Relaxed structures: FeZnSn2O6

In FeZnSn2O6, one Fe atom in 4 was replaced by Co or Ga. All runs used one cell of 40 atoms, in which the atoms and the lattice relaxed.

FeZnSn2O6 (R3), spin-polarized, relaxed in r2SCAN+rVV10:
{"group": "R3", "cell": {"a": 5.309, "c": 14.036}, "sites": [["Fe", "3a", 0, 0, 0.2742], ["O", "9b", 0.0064, 0.7035, 0.3846], ["O", "9b", 0.0332, 0.3628, 0.5483], ["Sn", "3a", 0, 0, 0.4866], ["Sn", "3a", 0, 0, 0.7822], ["Zn", "3a", 0, 0, 0.9988]]}

Co substituting for Fe in FeZnSn2O6 (R3), 1 in 4, spin-polarized, relaxed in r2SCAN (doubtful: the cells may differ in a second way, such as a distortion that only some of them made, so their differences needn't come from the stated change):
{"group": "R3", "cell": {"a": 10.633, "c": 14.077}, "sites": [["Co", "3a", 0, 0, 0.7282], ["Fe", "9b", 0.0005, 0.4975, 0.7262], ["O", "9b", 0.0039, 0.6501, 0.6162], ["O", "9b", 0.0044, 0.153, 0.6164], ["O", "9b", 0.0125, 0.183, 0.9467], ["O", "9b", 0.0161, 0.3345, 0.4515], ["O", "9b", 0.0179, 0.8373, 0.4533], ["O", "9b", 0.1539, 0.1478, 0.1173], ["O", "9b", 0.1627, 0.6805, 0.4517], ["O", "9b", 0.1696, 0.487, 0.9472], ["Sn", "3a", 0, 0, 0.2157], ["Sn", "3a", 0, 0, 0.5163], ["Sn", "9b", 0.0002, 0.499, 0.5146], ["Sn", "9b", 0.0005, 0.5016, 0.217], ["Zn", "3a", 0, 0, 0.0009], ["Zn", "9b", 0.166, 0.8321, 0.3342]]}

Co substituting for Fe in FeZnSn2O6 (R3), 1 in 4, spin-polarized, relaxed in PBEsol:
{"group": "R3", "cell": {"a": 10.634, "c": 14.032}, "sites": [["Co", "3a", 0, 0, 0.7258], ["Fe", "9b", 0.1671, 0.8327, 0.0585], ["O", "9b", 0.0012, 0.8487, 0.1174], ["O", "9b", 0.0014, 0.3484, 0.1177], ["O", "9b", 0.0023, 0.6497, 0.6165], ["O", "9b", 0.0045, 0.1523, 0.6168], ["O", "9b", 0.0134, 0.8329, 0.4519], ["O", "9b", 0.0166, 0.1858, 0.9493], ["O", "9b", 0.1664, 0.683, 0.4507], ["O", "9b", 0.169, 0.4834, 0.9494], ["Sn", "3a", 0, 0, 0.2185], ["Sn", "3a", 0, 0, 0.5155], ["Sn", "9b", 0.0005, 0.5005, 0.5119], ["Sn", "9b", 0.1665, 0.8327, 0.5514], ["Zn", "3a", 0, 0, 0.0002], ["Zn", "9b", 0.1677, 0.3354, 0.3345]]}

Co substituting for Fe in FeZnSn2O6 (R3), 1 in 4, spin-polarized, relaxed in r2SCAN+rVV10 (doubtful: the cells may differ in a second way, such as a distortion that only some of them made, so their differences needn't come from the stated change):
{"group": "R3", "cell": {"a": 10.615, "c": 13.992}, "sites": [["Co", "3a", 0, 0, 0.7282], ["Fe", "9b", 0.0006, 0.4976, 0.7265], ["O", "9b", 0.0037, 0.65, 0.6164], ["O", "9b", 0.0042, 0.1527, 0.6166], ["O", "9b", 0.0126, 0.183, 0.947], ["O", "9b", 0.0164, 0.3345, 0.4512], ["O", "9b", 0.018, 0.8372, 0.4528], ["O", "9b", 0.1537, 0.1478, 0.1169], ["O", "9b", 0.1629, 0.6807, 0.4514], ["O", "9b", 0.1695, 0.4867, 0.9475], ["Sn", "3a", 0, 0, 0.2161], ["Sn", "3a", 0, 0, 0.5158], ["Sn", "9b", 0.0003, 0.4991, 0.5143], ["Sn", "9b", 0.0005, 0.5016, 0.2174], ["Zn", "3a", 0, 0, 0.0008], ["Zn", "9b", 0.166, 0.8321, 0.3342]]}

Ga substituting for Fe in FeZnSn2O6 (R3), 1 in 4, spin-polarized, relaxed in r2SCAN (doubtful: the cells may differ in a second way, such as a distortion that only some of them made, so their differences needn't come from the stated change):
{"group": "R3", "cell": {"a": 10.655, "c": 14.066}, "sites": [["Fe", "9b", 0.0049, 0.5044, 0.7268], ["Ga", "3a", 0, 0, 0.7231], ["O", "9b", 0.0017, 0.1467, 0.6183], ["O", "9b", 0.0036, 0.6543, 0.6125], ["O", "9b", 0.013, 0.184, 0.9492], ["O", "9b", 0.0178, 0.3362, 0.4535], ["O", "9b", 0.0222, 0.8378, 0.4504], ["O", "9b", 0.1536, 0.1499, 0.1186], ["O", "9b", 0.172, 0.4844, 0.9489], ["O", "9b", 0.1728, 0.1604, 0.784], ["Sn", "3a", 0, 0, 0.217], ["Sn", "3a", 0, 0, 0.5102], ["Sn", "9b", 0.0018, 0.4992, 0.2181], ["Sn", "9b", 0.0025, 0.5012, 0.5147], ["Zn", "3a", 0, 0, 0.9988], ["Zn", "9b", 0.0034, 0.5012, 0.001]]}

Ga substituting for Fe in FeZnSn2O6 (R3), 1 in 4, spin-polarized, relaxed in PBEsol:
{"group": "R3", "cell": {"a": 10.653, "c": 14.039}, "sites": [["Fe", "9b", 0.0013, 0.5005, 0.7255], ["Ga", "3a", 0, 0, 0.7223], ["O", "9b", 0.0008, 0.146, 0.6187], ["O", "9b", 0.0021, 0.3496, 0.1194], ["O", "9b", 0.0033, 0.6509, 0.6147], ["O", "9b", 0.016, 0.1855, 0.9502], ["O", "9b", 0.0172, 0.8317, 0.4504], ["O", "9b", 0.1527, 0.152, 0.1174], ["O", "9b", 0.1696, 0.4832, 0.9499], ["O", "9b", 0.1731, 0.6801, 0.4498], ["Sn", "3a", 0, 0, 0.2181], ["Sn", "3a", 0, 0, 0.5086], ["Sn", "9b", 0.0007, 0.4993, 0.2196], ["Sn", "9b", 0.0008, 0.4999, 0.5127], ["Zn", "3a", 0, 0, 0.0013], ["Zn", "9b", 0.003, 0.5021, 0.0009]]}

Ga substituting for Fe in FeZnSn2O6 (R3), 1 in 4, spin-polarized, relaxed in r2SCAN+rVV10 (doubtful: the cells may differ in a second way, such as a distortion that only some of them made, so their differences needn't come from the stated change):
{"group": "R3", "cell": {"a": 10.638, "c": 13.978}, "sites": [["Fe", "9b", 0.0049, 0.5042, 0.7271], ["Ga", "3a", 0, 0, 0.7232], ["O", "9b", 0.0015, 0.1464, 0.6185], ["O", "9b", 0.0032, 0.6538, 0.6129], ["O", "9b", 0.0128, 0.184, 0.9495], ["O", "9b", 0.018, 0.3358, 0.453], ["O", "9b", 0.022, 0.8374, 0.4501], ["O", "9b", 0.1536, 0.1494, 0.118], ["O", "9b", 0.1718, 0.4844, 0.9491], ["O", "9b", 0.1728, 0.1603, 0.784], ["Sn", "3a", 0, 0, 0.2174], ["Sn", "3a", 0, 0, 0.5095], ["Sn", "9b", 0.0019, 0.4996, 0.2186], ["Sn", "9b", 0.0025, 0.5009, 0.5145], ["Zn", "3a", 0, 0, 0.999], ["Zn", "9b", 0.0033, 0.501, 0.0008]]}
